Relaxed structures from a DFT study of one Cs atom on free-standing pristine monolayer 1H-MoSe2

They can include metastable forms and reference structures, such as a clean host or a free molecule. Learned potentials proposed many of the starting structures, and made any amorphous part.

A slab (CsMo27Se54, net moment 1 μB), relaxed in r2SCAN+rVV10:
82
Lattice="14.8664 8.5831 0 -14.8664 8.5831 0 0 0 17" pbc="T T F"
Se -1.659 0.966 5.388
Se 1.656 0.964 5.387
Se -6.613 3.827 5.379
Se -3.31 3.829 5.378
Se -0.001 3.827 5.384
Se 3.307 3.83 5.379
Se 6.61 3.825 5.379
Se -11.563 6.684 5.381
Se -8.26 6.686 5.38
Se -4.958 6.687 5.379
Se -1.654 6.684 5.381
Se 1.652 6.683 5.38
Se 4.957 6.687 5.379
Se 8.258 6.687 5.381
Se 11.559 6.683 5.383
Se -9.904 9.548 5.379
Se -6.606 9.547 5.378
Se -3.305 9.542 5.379
Se 0 9.541 5.379
Se 3.302 9.543 5.378
Se 6.603 9.546 5.378
Se 9.903 9.549 5.378
Se -4.954 12.407 5.38
Se -1.656 12.4 5.378
Se 1.653 12.399 5.379
Se 4.954 12.407 5.38
Se 0 15.263 5.386
Mo -3.323 1.927 7.034
Mo 0.001 1.925 7.038
Mo 3.318 1.927 7.034
Mo -8.263 4.779 7.036
Mo -4.961 4.781 7.036
Mo -1.659 4.778 7.039
Mo 1.655 4.779 7.039
Mo 4.959 4.78 7.036
Mo 8.261 4.778 7.036
Mo -13.208 7.634 7.038
Mo -9.91 7.639 7.037
Mo -6.608 7.641 7.036
Mo -3.306 7.638 7.036
Mo 0 7.636 7.037
Mo 3.304 7.638 7.036
Mo 6.606 7.64 7.035
Mo 9.907 7.643 7.038
Mo 13.207 7.632 7.037
Mo -8.254 10.502 7.036
Mo -4.955 10.499 7.036
Mo -1.653 10.493 7.036
Mo 1.652 10.493 7.036
Mo 4.952 10.499 7.035
Mo 8.252 10.502 7.036
Mo -0.002 13.343 7.034
Mo -3.304 13.357 7.038
Mo 3.303 13.359 7.037
Se -1.673 0.973 8.675
Se 1.67 0.972 8.677
Se -6.614 3.827 8.691
Se -3.314 3.83 8.693
Se -0.001 3.831 8.694
Se 3.311 3.832 8.692
Se 6.611 3.825 8.691
Se -11.558 6.681 8.694
Se -8.258 6.685 8.691
Se -4.958 6.688 8.692
Se -1.655 6.687 8.692
Se 1.653 6.686 8.693
Se 4.957 6.688 8.691
Se 8.255 6.686 8.691
Se 11.555 6.681 8.693
Se -9.901 9.55 8.691
Se -6.605 9.547 8.692
Se -3.305 9.542 8.691
Se 0 9.541 8.691
Se 3.303 9.543 8.692
Se 6.602 9.546 8.691
Se 9.899 9.551 8.692
Se -4.956 12.405 8.692
Se -1.656 12.396 8.691
Se 1.653 12.395 8.69
Se 4.955 12.405 8.691
Se 0 15.247 8.677
Cs -0.01 0.025 11.622
